Relaxed point defects in InGa3N4 (I-42m)

Each is one defect in a periodic cell, named by the atoms that it adds and removes. Nearby atoms may have rearranged, and its site needn't be the most stable one. Unless it was free, the lattice is the bulk crystal's, which may come from another functional.

One interstitial Ga atom (Ga31In10N40, charge +3), loosely relaxed in r2SCAN:
81
Lattice="4.6292 0 9.2005 -9.2584 4.6292 0 -4.6292 -9.2584 0" pbc="T T T"
N -10.486 -5.88 1.208
N -5.795 -5.809 1.241
N -12.618 -3.439 1.187
N -8.051 -3.373 1.188
N -10.465 -1.254 1.19
N -1.269 -1.265 1.226
N -5.904 -1.186 1.196
N -8.03 1.258 1.22
N -3.359 1.267 1.216
N -3.453 -3.445 1.254
Ga -4.627 -4.628 2.211
Ga -4.603 -7.188 2.303
Ga -11.542 -4.662 2.298
Ga -7.19 -4.631 2.305
Ga -2.066 -4.632 2.316
Ga -9.259 -2.317 2.308
Ga -4.659 -2.066 2.308
Ga -6.978 0.036 2.309
Ga -2.314 0.005 2.285
Ga -9.232 2.346 2.302
Ga -4.657 2.286 2.288
N -8.231 -5.749 3.406
N -3.563 -5.686 3.377
N -10.332 -3.555 3.377
N -5.7 -3.579 3.372
N -1.022 -3.518 3.42
N -8.186 -1.08 3.383
N 1.088 -1.061 3.386
N -3.532 -1.032 3.403
N -1.095 1.042 3.408
N -5.714 1.068 3.383
In -2.283 -6.981 4.634
Ga -9.291 -4.651 4.616
In -6.971 -2.288 4.631
In -2.305 -2.293 4.608
Ga -9.228 0.004 4.632
Ga -4.63 0.032 4.613
Ga 0.014 -0.013 4.618
In -6.942 2.319 4.604
In -2.325 2.301 4.618
Ga -4.642 -4.633 4.808
N -3.555 -8.178 5.825
N -1.073 -5.702 5.822
N -8.176 -3.585 5.788
N -3.541 -3.519 5.836
N 1.085 -3.548 5.841
N -5.681 -1.086 5.794
N -1.08 -1.055 5.813
N -3.563 1.081 5.83
N -5.72 3.553 5.84
N -5.73 -5.735 5.863
Ga -4.628 -6.964 6.924
Ga -6.968 -4.635 6.923
Ga -2.335 -4.629 6.881
Ga -9.252 -2.366 6.864
Ga -4.63 -2.293 6.919
Ga 0.003 -2.265 6.867
Ga -6.892 0.006 6.863
Ga -2.317 0.009 6.902
Ga 2.31 -0.005 6.914
Ga -4.634 2.315 6.905
N -1.284 -3.333 7.925
N -7.954 -1.304 7.906
N -1.223 -8.017 7.989
N -3.374 -5.861 7.983
N -5.868 -3.393 7.964
N -3.386 -1.233 7.976
N 1.227 -1.24 8
N -5.879 1.228 7.993
N -1.247 1.242 7.983
N -3.395 3.377 7.982
In 0.021 -4.628 8.808
Ga -2.311 -6.946 9.173
In -4.656 -4.64 9.169
Ga -6.924 -2.334 9.19
Ga -2.327 -2.295 9.193
Ga 2.318 -2.309 9.177
In -4.594 0.017 9.178
In 0.004 0.04 9.185
Ga -2.317 2.315 9.198
In -4.64 4.585 9.184

One interstitial Ga atom (Ga31In10N40, charge +1), loosely relaxed in r2SCAN:
81
Lattice="4.6292 0 9.2005 -9.2584 4.6292 0 -4.6292 -9.2584 0" pbc="T T T"
In -9.228 0.031 0.044
In -0.07 -0.041 0.028
N -1.781 -0.956 0.932
N -7.64 1.05 1.089
N -3.425 -8.037 1.219
N -5.871 -5.867 1.203
N -10.511 -5.816 1.203
N -7.983 -3.393 1.204
N -10.482 -1.287 1.204
N -5.758 -1.328 1.185
N -3.507 1.369 1.198
N -3.245 -3.397 1.252
Ga -1.487 -2.505 2.024
Ga -8.505 2.33 2.157
Ga -4.704 -7.009 2.284
Ga -2.411 -4.911 2.341
Ga -6.941 -4.639 2.297
Ga -11.492 -4.53 2.29
Ga -4.609 -2.366 2.313
Ga -9.198 -2.313 2.283
Ga -6.764 -0.113 2.32
Ga -2.51 0.154 2.304
Ga -4.679 2.387 2.316
N -3.668 -5.832 3.418
N -8.177 -5.69 3.396
N -5.69 -3.578 3.382
N -10.267 -3.508 3.385
N -8.143 -1.06 3.357
N -3.566 -1.105 3.389
N -1.13 1.02 3.358
N -5.655 1.071 3.413
N -1.398 -3.751 3.541
N -7.968 3.605 3.454
In -2.297 -6.963 4.613
Ga -4.664 -4.665 4.624
Ga -9.235 -4.615 4.615
In -6.94 -2.334 4.606
Ga -9.275 -0.031 4.578
Ga -4.621 -0.013 4.643
Ga -0.009 -0.041 4.555
In -2.321 2.305 4.608
In -2.442 -2.335 4.743
In -6.857 2.28 4.705
N -3.564 -8.199 5.759
N -5.739 -5.719 5.833
N -1.064 -5.727 5.824
N 1.06 -3.588 5.787
N -8.173 -3.549 5.838
N -5.704 -1.099 5.826
N -1.111 -1.087 5.764
N -3.545 1.065 5.833
N -3.633 -3.607 5.891
N -5.653 3.572 5.857
Ga -4.603 -6.954 6.845
Ga -0.066 -2.347 6.805
Ga -0.004 -6.955 6.913
Ga -2.315 -4.662 6.895
Ga -6.957 -4.636 6.92
Ga -4.661 -2.323 6.949
Ga -6.952 -0.039 6.882
Ga -2.304 -0.006 6.901
Ga 2.308 0.027 6.856
Ga -4.592 2.311 6.911
N 1.123 -1.221 7.791
N -1.171 1.219 7.901
N -1.254 -8.018 7.975
N -3.393 -5.883 7.954
N -5.887 -3.41 8.002
N -1.232 -3.412 7.962
N -8.015 -1.244 7.992
N -3.389 -1.242 7.989
N -5.863 1.22 7.951
N -3.392 3.375 8.024
Ga 2.171 -2.29 8.901
Ga -2.169 2.317 9.096
Ga -2.334 -6.935 9.182
In -4.594 -4.624 9.18
In 0.005 -4.639 9.192
Ga -6.961 -2.35 9.193
Ga -2.29 -2.321 9.182
In 0.036 0 9.175

One interstitial In atom (Ga30In11N40, charge +3), loosely relaxed in r2SCAN:
81
Lattice="4.6292 0 9.2005 -9.2584 4.6292 0 -4.6292 -9.2584 0" pbc="T T T"
In -9.289 -4.658 0.032
In -9.227 0.02 0.029
In -4.664 0.03 0.021
Ga -6.947 2.321 0.027
In -9.226 4.617 0.016
Ga -11.526 -2.352 0.058
Ga -6.989 -2.294 0.063
N -12.622 -3.415 1.248
N -8.057 -3.4 1.242
N -10.47 -1.229 1.24
N -5.899 -1.21 1.244
N -1.214 -1.221 1.234
N -3.405 1.23 1.229
N -10.504 -5.884 1.255
N -8.023 1.259 1.253
N -6.018 -6.025 1.374
In -4.627 -4.615 1.409
N -3.224 -3.214 1.397
Ga -11.551 -4.654 2.346
Ga -9.266 -2.319 2.339
Ga 0.032 -2.273 2.329
Ga -6.976 0.026 2.338
Ga -2.303 0.013 2.294
Ga -4.669 2.269 2.32
Ga -4.627 -7.148 2.381
Ga -7.166 -4.672 2.376
Ga -2.093 -4.592 2.391
Ga -4.624 -2.089 2.381
N -3.557 -5.673 3.318
N -5.689 -3.594 3.28
N -8.268 -5.774 3.443
N -10.339 -3.541 3.422
N -8.185 -1.088 3.419
N 1.093 -1.072 3.44
N -3.512 -0.995 3.437
N -1.097 1.028 3.448
N -5.741 1.064 3.43
N -0.988 -3.506 3.484
In -2.316 -6.937 4.624
Ga -9.308 -4.673 4.622
Ga -4.663 -4.642 4.597
In -6.923 -2.335 4.588
In -2.31 -2.277 4.623
Ga -9.212 -0.004 4.648
Ga 0.016 0.009 4.634
Ga -4.603 0.051 4.621
In -2.33 2.298 4.632
In -6.95 2.309 4.659
N -3.548 -8.16 5.84
N -5.695 -5.717 5.812
N -8.13 -3.641 5.756
N -3.612 -3.529 5.756
N -5.633 -1.118 5.763
N -1.11 -1 5.819
N -1.051 -5.685 5.916
N -3.575 1.1 5.86
N -5.73 3.555 5.87
N 1.059 -3.586 5.968
Ga -9.224 -2.529 6.835
Ga -4.659 -6.96 6.913
Ga -6.911 -4.655 6.918
Ga -2.523 -4.626 6.855
Ga -4.626 -2.321 6.927
Ga -0.024 -2.111 6.879
Ga -6.716 -0.021 6.864
Ga -2.354 0.028 6.932
Ga 2.304 0.009 6.922
Ga -4.608 2.35 6.928
N -7.845 -1.413 7.845
In 0.012 -4.642 7.855
N -1.404 -3.254 7.868
N -1.224 -8.039 8.001
N -3.419 -5.881 7.999
N -5.848 -3.408 7.999
N -3.404 -1.239 8.006
N 1.229 -1.208 8.022
N -5.837 1.249 8.01
N -1.261 1.246 7.999
N -3.367 3.399 8
Ga -2.345 -6.979 9.178
Ga 2.355 -2.272 9.187

One interstitial In atom (Ga30In11N40, charge +1), loosely relaxed in r2SCAN:
81
Lattice="4.6292 0 9.2005 -9.2584 4.6292 0 -4.6292 -9.2584 0" pbc="T T T"
Ga -6.967 -6.964 0.01
In -9.232 0.013 0.017
Ga -6.95 2.316 0.007
Ga -2.299 -2.292 0.071
N -10.502 -5.883 1.222
N -12.619 -3.388 1.22
N -8.049 -3.413 1.222
N -10.478 -1.227 1.231
N -5.899 -1.237 1.231
N -1.176 -1.177 1.229
N -3.433 1.202 1.212
N -8.018 1.255 1.241
N -6.081 -6.079 1.473
In -4.599 -4.563 1.557
N -3.098 -3.087 1.651
Ga -11.55 -4.641 2.303
Ga -9.257 -2.326 2.318
Ga -6.979 0.005 2.324
Ga -2.299 0.023 2.294
Ga -4.68 2.257 2.295
Ga -9.22 2.365 2.323
Ga -4.656 -7.14 2.35
Ga -7.18 -4.703 2.367
Ga -2.057 -4.574 2.418
Ga -4.601 -2.047 2.415
N -3.563 -5.685 3.332
N -5.713 -3.591 3.313
N -8.308 -5.791 3.445
N -10.34 -3.555 3.391
N -8.178 -1.102 3.412
N 1.107 -1.049 3.414
N -5.751 1.064 3.412
N -0.921 -3.507 3.51
N -3.514 -0.925 3.48
N -1.089 1.023 3.458
In -2.322 -6.954 4.597
Ga -9.327 -4.683 4.618
Ga -4.67 -4.649 4.615
In -6.935 -2.335 4.622
In -2.308 -2.289 4.587
Ga 0.016 0.001 4.63
Ga -4.617 0.083 4.643
In -6.96 2.314 4.635
In -2.338 2.296 4.618
Ga -9.188 -0.017 4.677
N -8.167 -3.655 5.747
N -3.61 -3.54 5.737
N -3.547 -8.175 5.835
N -5.707 -5.73 5.816
N -1.074 -5.72 5.838
N -5.631 -1.096 5.766
N -1.099 -1.014 5.805
N 1.094 -3.567 5.923
N -3.58 1.119 5.881
N -5.747 3.549 5.872
Ga -2.442 -4.637 6.812
Ga -9.254 -2.464 6.807
Ga -4.642 -6.962 6.911
Ga -6.93 -4.648 6.903
Ga -4.616 -2.324 6.904
Ga -0.029 -2.19 6.855
Ga -6.782 -0.018 6.853
Ga -2.344 0.013 6.918
Ga 2.295 -0.002 6.939
Ga -4.641 2.345 6.949
N -1.429 -3.265 7.738
N -7.85 -1.45 7.698
N -1.236 -8.021 7.99
N -3.395 -5.88 7.975
N -5.844 -3.412 7.983
N -3.406 -1.235 7.998
N 1.223 -1.249 8.022
N -5.869 1.242 8.033
N -1.257 1.241 7.987
N -3.377 3.401 7.994
In 0.078 -4.598 8.271
In -4.645 -4.657 9.193
In -9.227 -4.61 9.19
Ga -6.931 -2.307 9.188
Ga -2.328 -2.344 9.2
In -0.039 -0.003 9.197

One interstitial In atom (Ga30In11N40, charge +2, atomic moments summing to 0.8 μB), relaxed in r2SCAN:
81
Lattice="4.6292 0 9.2005 -9.2584 4.6292 0 -4.6292 -9.2584 0" pbc="T T T"
Ga -6.965 -6.969 0.001
In -9.278 -4.662 0.026
In -13.85 -4.629 0.015
Ga -11.531 -2.334 0.026
Ga -6.986 -2.306 0.036
Ga -2.288 -2.282 0.026
In -9.236 0.023 0.038
In -4.668 0.016 0.015
Ga -6.949 2.319 0.025
N -10.506 -5.883 1.249
N -12.617 -3.399 1.24
N -8.054 -3.403 1.24
N -10.477 -1.227 1.244
N -5.898 -1.225 1.242
N -1.196 -1.206 1.235
N -3.417 1.218 1.223
In -4.632 -4.59 1.333
N -8.019 1.258 1.257
N -6.055 -6.058 1.449
N -3.171 -3.168 1.507
Ga -11.552 -4.645 2.335
Ga -9.264 -2.319 2.336
Ga 0.033 -2.272 2.334
Ga -6.977 0.012 2.337
Ga -2.297 0.018 2.294
Ga -4.674 2.262 2.313
Ga -4.629 -7.123 2.378
Ga -7.164 -4.681 2.383
Ga -2.1 -4.588 2.411
Ga -4.612 -2.092 2.397
N -3.551 -5.682 3.326
N -5.7 -3.591 3.279
N -8.287 -5.782 3.446
N -10.341 -3.543 3.419
N -8.183 -1.094 3.428
N 1.099 -1.065 3.437
N -1.088 1.028 3.449
N -5.747 1.063 3.426
N -0.966 -3.51 3.5
N -3.509 -0.972 3.45
In -2.313 -6.929 4.626
Ga -9.319 -4.683 4.62
Ga -4.667 -4.645 4.577
In -6.919 -2.342 4.599
In -2.307 -2.28 4.617
Ga 0.018 0.013 4.634
Ga -4.602 0.062 4.624
In -2.328 2.297 4.622
Ga -9.204 -0.007 4.666
In -6.959 2.304 4.659
N -8.136 -3.662 5.746
N -3.627 -3.53 5.734
N -3.542 -8.164 5.843
N -5.691 -5.723 5.805
N -5.624 -1.11 5.756
N -1.109 -0.991 5.811
N -1.049 -5.694 5.913
N -3.577 1.113 5.866
N -5.74 3.551 5.875
N 1.068 -3.579 5.967
Ga -2.515 -4.615 6.834
Ga -9.217 -2.527 6.826
Ga -4.65 -6.959 6.914
Ga -6.905 -4.659 6.911
Ga -4.624 -2.321 6.919
Ga -0.038 -2.13 6.875
Ga -6.729 -0.025 6.86
Ga -2.356 0.028 6.932
Ga 2.301 0.005 6.937
Ga -4.62 2.35 6.94
N -1.451 -3.222 7.783
N -7.808 -1.457 7.753
In 0.011 -4.648 7.942
N -1.223 -8.033 8.003
N -3.407 -5.879 7.992
N -5.835 -3.42 7.996
N -3.419 -1.225 8.007
N 1.224 -1.225 8.025
N -5.85 1.248 8.021
N -1.26 1.247 7.998
N -3.367 3.401 7.999

N in place of one Ga atom (Ga29In10N41, charge +2), loosely relaxed in r2SCAN:
80
Lattice="4.6292 0 9.2005 -9.2584 4.6292 0 -4.6292 -9.2584 0" pbc="T T T"
Ga -6.954 -6.978 0.005
In -9.274 -4.657 0.005
Ga -2.326 -2.326 0.004
In -9.237 0.019 0.002
Ga -6.964 2.336 0.031
In -4.616 0.007 0.056
N -5.859 -5.933 1.247
N -12.668 -3.411 1.205
N -8.001 -3.416 1.19
N -3.409 -3.387 1.219
N -10.487 -1.243 1.202
N -5.887 -1.225 1.229
N -1.251 -1.221 1.223
N -10.542 -5.862 1.286
N -3.348 1.23 1.3
N -8.044 1.299 1.285
Ga -4.566 -6.966 2.326
Ga -11.602 -4.572 2.335
Ga -6.934 -4.645 2.304
Ga -2.317 -4.633 2.282
Ga -9.245 -2.33 2.28
Ga -4.653 -2.316 2.308
Ga -0.084 -2.292 2.343
Ga -6.966 0.005 2.324
Ga -4.637 2.313 2.342
Ga -2.305 -0.062 2.362
N -8.146 -5.736 3.4
N -3.547 -5.704 3.388
N -10.318 -3.568 3.385
N -5.709 -3.559 3.382
N -1.099 -3.564 3.397
N -8.196 -1.094 3.38
N -3.584 -1.074 3.407
N -5.747 1.102 3.408
N 0.856 -0.878 3.653
N -0.874 0.869 3.657
In -2.342 -6.988 4.565
Ga -0.027 -4.668 4.593
Ga -9.237 -4.644 4.603
Ga -4.619 -4.606 4.595
In -6.946 -2.317 4.605
In -2.301 -2.282 4.585
Ga -4.661 0.013 4.617
N -0.014 0 4.611
In -6.994 2.327 4.628
In -2.279 2.3 4.628
N 0.856 0.863 5.545
N -0.873 -0.859 5.551
N -5.694 -5.685 5.812
N -1.126 -5.749 5.8
N -8.185 -3.562 5.819
N 1.053 -3.585 5.806
N -3.53 -3.519 5.81
N -5.715 -1.072 5.83
N -3.558 1.092 5.807
N -5.709 3.54 5.799
Ga 2.274 -0.076 6.848
Ga -4.693 -6.957 6.874
Ga -0.023 -6.962 6.88
Ga -6.944 -4.617 6.905
Ga -2.327 -4.638 6.883
Ga -4.621 -2.297 6.9
Ga 0.058 -2.31 6.871
Ga -6.957 -0.016 6.913
Ga -2.291 0.083 6.872
Ga -4.637 2.314 6.904
N -1.318 -8.049 7.915
N -1.235 -3.361 7.929
N -3.33 -1.204 7.936
N -3.404 -5.924 7.951
N -5.852 -3.39 7.985
N -8.051 -1.26 7.979
N 1.216 -1.231 7.986
N -5.876 1.239 7.986
N -1.226 1.244 8.013
N -3.389 3.389 7.981
In -0.015 -4.636 9.199
Ga -6.943 -2.312 9.188
Ga -2.304 -2.305 9.186
In 4.598 0.002 9.157

N in place of one Ga atom (Ga29In10N41, charge -2), loosely relaxed in r2SCAN:
80
Lattice="4.6292 0 9.2005 -9.2584 4.6292 0 -4.6292 -9.2584 0" pbc="T T T"
In -9.264 -4.607 0.008
Ga -2.288 -2.377 0.015
Ga -6.942 -2.333 0
In -9.269 -0.018 0.023
In -0.018 0.005 0.005
Ga -6.975 2.349 0.065
N -5.876 -5.809 1.126
N -3.45 1.248 1.13
N -10.479 -5.846 1.219
N -12.623 -3.38 1.154
N -8.019 -3.391 1.232
N -3.387 -3.432 1.222
N -10.51 -1.259 1.214
N -5.862 -1.268 1.22
N -1.239 -1.281 1.173
N -8.028 1.208 1.218
Ga -4.652 -6.944 2.211
Ga -2.315 0.018 2.207
Ga -6.941 -4.664 2.307
Ga -2.32 -4.659 2.332
Ga -11.624 -4.647 2.309
Ga -9.282 -2.333 2.319
Ga -4.602 -2.332 2.312
Ga 0.017 -2.285 2.316
Ga -6.938 -0.01 2.302
Ga -4.613 2.31 2.3
N -1.136 1.133 3.082
N 1.089 -1.1 3.319
N -8.142 -5.755 3.41
N -3.565 -5.753 3.377
N -10.344 -3.579 3.391
N -5.693 -3.572 3.376
N -1.075 -3.565 3.37
N -8.188 -1.092 3.379
N -3.518 -1.074 3.358
N -5.695 1.059 3.374
In -6.999 2.345 4.54
In -2.485 -7.136 4.619
Ga -9.251 -4.681 4.586
Ga -0.039 -4.662 4.588
Ga -4.594 -4.626 4.591
In -6.942 -2.335 4.584
In -2.121 -2.14 4.608
Ga -4.606 -0.002 4.575
In -2.117 2.134 4.575
N -0.398 0.418 5.544
N -3.488 -3.484 5.743
N -1.149 -5.777 5.765
N -5.687 -5.694 5.816
N -8.193 -3.57 5.8
N 1.071 -3.587 5.796
N -5.69 -1.089 5.785
N -3.546 1.069 5.811
N -5.716 3.52 5.817
N -0.904 -0.797 6.043
N 0.853 0.913 6.027
Ga -2.318 -4.614 6.839
Ga -0.03 -6.964 6.862
Ga -6.954 -4.646 6.875
Ga -4.608 -2.325 6.857
Ga 0.063 -2.313 6.892
Ga 2.305 -0.088 6.936
Ga -6.93 -0.02 6.86
Ga -4.624 2.298 6.878
Ga -4.709 -6.896 7.004
Ga -2.38 0.078 7.007
N -5.856 -3.394 7.938
N -1.238 -3.363 7.923
N -8.027 -1.251 7.935
N -1.27 -8.032 7.953
N -3.39 -5.818 7.962
N -3.41 -1.261 7.994
N 1.263 -1.306 8.04
N -5.858 1.196 7.964
N -3.403 3.389 7.98
N -1.298 1.282 8.082
In 0.006 -4.608 9.142
Ga -2.336 -6.929 9.172
Ga -6.935 -2.32 9.155
In -0.027 -0.025 9.17

N in place of one Ga atom (Ga29In10N41, charge +1, atomic moments summing to 0.7 μB), loosely relaxed in r2SCAN:
80
Lattice="4.6292 0 9.2005 -9.2584 4.6292 0 -4.6292 -9.2584 0" pbc="T T T"
Ga -6.957 -6.972 0.001
In -9.274 -4.657 0.005
Ga -2.324 -2.323 0.003
In -9.237 0.017 0.004
In -4.619 0.005 0.046
Ga -6.963 2.333 0.028
N -3.407 -8.033 1.211
N -5.866 -5.924 1.241
N -8.008 -3.409 1.195
N -3.405 -3.388 1.216
N -10.492 -1.24 1.206
N -5.886 -1.228 1.229
N -1.25 -1.224 1.226
N -10.545 -5.863 1.284
N -3.357 1.232 1.288
N -8.042 1.298 1.285
Ga -4.588 -6.969 2.33
Ga -11.602 -4.573 2.339
Ga -6.937 -4.643 2.299
Ga -2.319 -4.631 2.286
Ga -9.249 -2.325 2.282
Ga -4.646 -2.316 2.306
Ga -0.078 -2.289 2.347
Ga -6.961 0.006 2.323
Ga -4.637 2.314 2.337
Ga -2.295 -0.042 2.361
N -8.158 -5.726 3.396
N -3.551 -5.704 3.386
N -10.321 -3.561 3.386
N -5.71 -3.558 3.381
N -1.097 -3.561 3.398
N -8.195 -1.09 3.382
N -3.573 -1.075 3.403
N -5.741 1.097 3.408
N -0.871 0.876 3.643
N 0.87 -0.879 3.652
In -2.345 -6.983 4.573
Ga -0.025 -4.661 4.596
Ga -9.241 -4.64 4.604
Ga -4.624 -4.613 4.595
In -6.945 -2.316 4.606
In -2.295 -2.282 4.602
Ga -4.651 0.009 4.614
N 0 -0.004 4.612
In -6.987 2.327 4.628
In -2.277 2.293 4.606
N -0.869 -0.873 5.562
N 0.867 0.862 5.55
N -5.703 -5.692 5.81
N -1.119 -5.743 5.804
N -8.186 -3.559 5.82
N 1.058 -3.582 5.811
N -3.54 -3.53 5.812
N -5.711 -1.073 5.828
N -3.553 1.088 5.806
N -5.704 3.539 5.804
Ga -4.693 -6.966 6.868
Ga -0.021 -6.958 6.885
Ga -6.945 -4.621 6.905
Ga -2.329 -4.638 6.886
Ga -4.623 -2.303 6.902
Ga 0.04 -2.304 6.865
Ga 2.276 -0.07 6.85
Ga -6.952 -0.015 6.913
Ga -2.287 0.06 6.867
Ga -4.63 2.311 6.903
N -1.311 -8.046 7.92
N -3.411 -5.925 7.947
N -1.24 -3.364 7.933
N -3.342 -1.21 7.942
N -5.857 -3.392 7.986
N -8.045 -1.256 7.981
N 1.219 -1.236 7.983
N -5.873 1.24 7.986
N -1.234 1.24 8.005
N -3.392 3.389 7.984
In -0.02 -4.635 9.197
Ga -6.943 -2.313 9.192
Ga -2.306 -2.306 9.187
In 4.6 0.006 9.166

N in place of one Ga atom (Ga29In10N41, charge -1, atomic moments summing to 0.7 μB), loosely relaxed in r2SCAN:
80
Lattice="4.6292 0 9.2005 -9.2584 4.6292 0 -4.6292 -9.2584 0" pbc="T T T"
In -9.267 -4.61 0.003
Ga -2.281 -2.373 0.028
Ga -6.942 -2.329 0.005
In -9.267 -0.018 0.016
In -0.011 0.002 0.002
Ga -6.969 2.337 0.048
N -5.88 -5.814 1.137
N -3.436 1.253 1.147
N -10.483 -5.852 1.206
N -12.629 -3.379 1.159
N -8.031 -3.386 1.228
N -3.385 -3.426 1.23
N -5.863 -1.266 1.225
N -1.233 -1.272 1.184
N -10.512 -1.25 1.219
N -8.024 1.205 1.21
Ga -4.655 -6.948 2.222
Ga -2.297 0.032 2.224
Ga -11.628 -4.656 2.303
Ga -6.945 -4.649 2.301
Ga -2.316 -4.647 2.334
Ga -9.293 -2.332 2.322
Ga -4.605 -2.327 2.314
Ga -6.944 -0.01 2.304
Ga -9.23 2.344 2.311
Ga -4.623 2.314 2.295
N -1.115 1.128 3.149
N 1.085 -1.099 3.327
N -8.162 -5.731 3.394
N -3.568 -5.742 3.378
N -10.367 -3.579 3.401
N -5.696 -3.563 3.377
N -1.072 -3.545 3.393
N -8.195 -1.094 3.38
N -3.518 -1.059 3.359
N -5.698 1.061 3.372
In -7 2.34 4.537
In -2.481 -7.104 4.606
Ga -9.26 -4.672 4.589
Ga -0.037 -4.668 4.593
Ga -4.597 -4.616 4.589
In -6.946 -2.331 4.588
In -2.165 -2.153 4.587
Ga -4.614 0.007 4.576
In -2.174 2.196 4.551
N -0.38 0.371 5.517
N -1.156 -5.782 5.769
N -5.686 -5.694 5.81
N -8.195 -3.569 5.802
N 1.067 -3.588 5.8
N -3.481 -3.479 5.751
N -5.691 -1.084 5.787
N -3.536 1.071 5.804
N -5.716 3.515 5.813
N -0.887 -0.871 5.972
N 0.868 0.877 5.983
Ga -2.317 -4.618 6.848
Ga -0.029 -6.965 6.866
Ga -6.953 -4.64 6.877
Ga -4.609 -2.315 6.861
Ga 0.089 -2.336 6.926
Ga 2.32 -0.112 6.947
Ga -6.933 -0.021 6.867
Ga -4.621 2.296 6.879
Ga -4.703 -6.892 6.987
Ga -2.372 0.065 6.984
N -1.276 -8.038 7.948
N -5.853 -3.387 7.939
N -1.238 -3.368 7.931
N -8.031 -1.251 7.938
N -3.392 -5.833 7.955
N -3.393 -1.255 7.986
N -5.86 1.202 7.964
N -1.278 1.263 8.05
N -3.397 3.386 7.974
N 1.262 -1.298 8.056
Ga -2.331 -6.931 9.175
In 0.01 -4.614 9.158
Ga -6.939 -2.317 9.162
In -0.02 -0.019 9.198

N in place of one In atom (Ga30In9N41, charge +2), loosely relaxed in r2SCAN:
80
Lattice="4.6292 0 9.2005 -9.2584 4.6292 0 -4.6292 -9.2584 0" pbc="T T T"
In -4.596 -4.617 0.007
Ga -11.613 -2.38 0.013
Ga -6.877 -7.019 0.075
Ga -7.055 2.373 0.075
N -0.978 -0.952 0.79
N -3.46 -8.081 1.163
N -10.533 -5.86 1.211
N -5.833 -5.877 1.213
N -8.027 -3.411 1.21
N -3.322 -3.326 1.209
N -10.54 -1.272 1.223
N -5.881 -1.242 1.205
N -8.059 1.205 1.206
N -3.422 1.24 1.206
Ga -4.606 -6.976 2.272
Ga -11.63 -4.617 2.257
Ga -6.938 -4.638 2.285
Ga -2.317 -4.633 2.306
Ga -9.285 -2.344 2.286
Ga -4.613 -2.29 2.28
Ga -6.966 -0.03 2.292
Ga -2.288 0.1 2.262
Ga -9.197 2.328 2.266
Ga -4.661 2.32 2.293
N -1.073 -3.513 3.344
N -3.49 -1.047 3.331
N -8.19 -5.716 3.363
N -3.557 -5.717 3.391
N -10.371 -3.572 3.363
N -5.679 -3.56 3.358
N -8.211 -1.096 3.372
N 1.042 -1.067 3.374
N -5.721 1.061 3.362
N -1.067 1.089 3.392
In -2.32 -6.963 4.605
In -6.955 -6.927 4.61
Ga -0.017 -4.656 4.596
Ga -9.285 -4.643 4.555
Ga -4.642 -4.64 4.613
In -6.938 -2.329 4.557
In -2.322 -2.316 4.605
Ga -4.623 0.012 4.582
Ga -0.017 -0.002 4.621
In -6.989 2.281 4.559
N -8.193 -3.58 5.784
N -3.538 -3.59 5.828
N 1.046 -3.567 5.813
N -5.693 -1.096 5.789
N -1.109 -1.051 5.836
N -5.748 3.543 5.778
N -3.544 -8.193 5.872
N -1.054 -5.786 5.869
N -5.761 -5.695 5.888
N -3.594 1.131 5.85
Ga -4.649 -6.945 6.931
Ga -2.29 -4.671 6.918
Ga -6.992 -4.548 6.933
Ga -9.168 -2.377 6.926
Ga -4.625 -2.338 6.893
Ga -0.054 -2.329 6.885
Ga 2.282 -0.098 6.891
Ga -6.966 -0.042 6.864
Ga -2.366 0.019 6.917
Ga -4.762 2.306 6.88
N -3.305 -5.975 7.999
N -5.859 -3.417 8.002
N -1.241 -3.412 7.993
N -8.009 -1.265 7.99
N -3.409 -1.25 7.981
N 1.173 -1.233 7.976
N -5.909 1.205 7.961
N -1.361 1.331 8
N -0.965 -8.453 8.275
N -3.853 3.671 8.279
N 4.393 -0.222 9.003
Ga 2.293 -2.305 9.101
In -4.596 -4.685 9.19
Ga -2.33 -2.331 9.197
In -4.678 -0.046 9.195
In -0.075 0.042 9.182

N in place of one In atom (Ga30In9N41, charge -2), loosely relaxed in r2SCAN:
80
Lattice="4.6292 0 9.2005 -9.2584 4.6292 0 -4.6292 -9.2584 0" pbc="T T T"
Ga -2.262 -2.34 0.038
In -4.598 -0.009 0.013
Ga -6.929 -6.9 0.078
N -5.011 -8.403 0.403
N -3.704 -7.983 0.908
N -10.518 -5.892 1.182
N -8.039 -3.385 1.197
N -3.414 -3.449 1.209
N -10.549 -1.295 1.18
N -5.854 -1.263 1.211
N -8.009 1.191 1.207
N -3.374 1.244 1.23
N -5.906 -5.771 1.251
N -1.304 -1.428 1.326
Ga -11.727 -4.664 2.13
Ga -2.164 -0.016 2.198
Ga -4.706 -6.916 2.276
Ga -2.326 -4.659 2.291
Ga -6.965 -4.578 2.321
Ga -9.297 -2.336 2.273
Ga -4.59 -2.322 2.295
Ga -6.94 -0.024 2.286
Ga -9.273 2.276 2.267
Ga -4.643 2.306 2.283
N -10.429 -3.594 3.284
N -8.198 -5.702 3.373
N -3.55 -5.745 3.378
N -1.064 -3.642 3.403
N -5.688 -3.548 3.395
N -8.188 -1.12 3.365
N -3.531 -1.062 3.358
N 1.061 -1.085 3.358
N -5.711 1.063 3.372
N -1.038 1.085 3.414
In -2.281 -2.311 4.543
In -2.314 -6.983 4.602
Ga -9.302 -4.63 4.56
Ga -4.612 -4.645 4.598
In -6.93 -2.322 4.607
Ga -9.248 -0.051 4.613
Ga -4.602 -0.007 4.573
Ga 0.046 -0.001 4.627
In -6.933 2.336 4.581
In -2.32 2.31 4.602
N -1.057 -5.774 5.849
N -5.675 -5.723 5.81
N -8.192 -3.569 5.778
N -3.517 -3.563 5.795
N 1.086 -3.553 5.79
N -5.682 -1.077 5.797
N -1.052 -1.087 5.811
N -3.549 1.06 5.808
N -5.685 3.547 5.818
N -3.462 -8.225 5.908
Ga -4.615 -6.969 6.911
Ga -6.99 -4.686 6.921
Ga -2.296 -4.648 6.889
Ga -9.178 -2.341 6.934
Ga -4.609 -2.328 6.871
Ga 0.034 -2.31 6.898
Ga -6.901 0.033 6.866
Ga -2.304 -0.007 6.888
Ga 2.473 -0.033 7.045
Ga -4.582 2.352 6.951
N -5.861 -3.401 7.931
N -7.98 -1.179 7.923
N -3.366 -5.885 7.986
N -1.227 -3.395 7.963
N -3.382 -1.255 7.968
N 1.281 -1.262 8.012
N -5.848 1.228 7.968
N -1.218 1.203 7.984
N -3.371 3.378 7.963
N -0.924 -7.956 8.338
Ga -6.984 -2.332 9.099
In -4.651 -4.642 9.179
In 0.002 -4.647 9.179
Ga -2.305 -2.322 9.188
In -4.642 -0.024 9.19
Ga -2.371 2.324 9.152
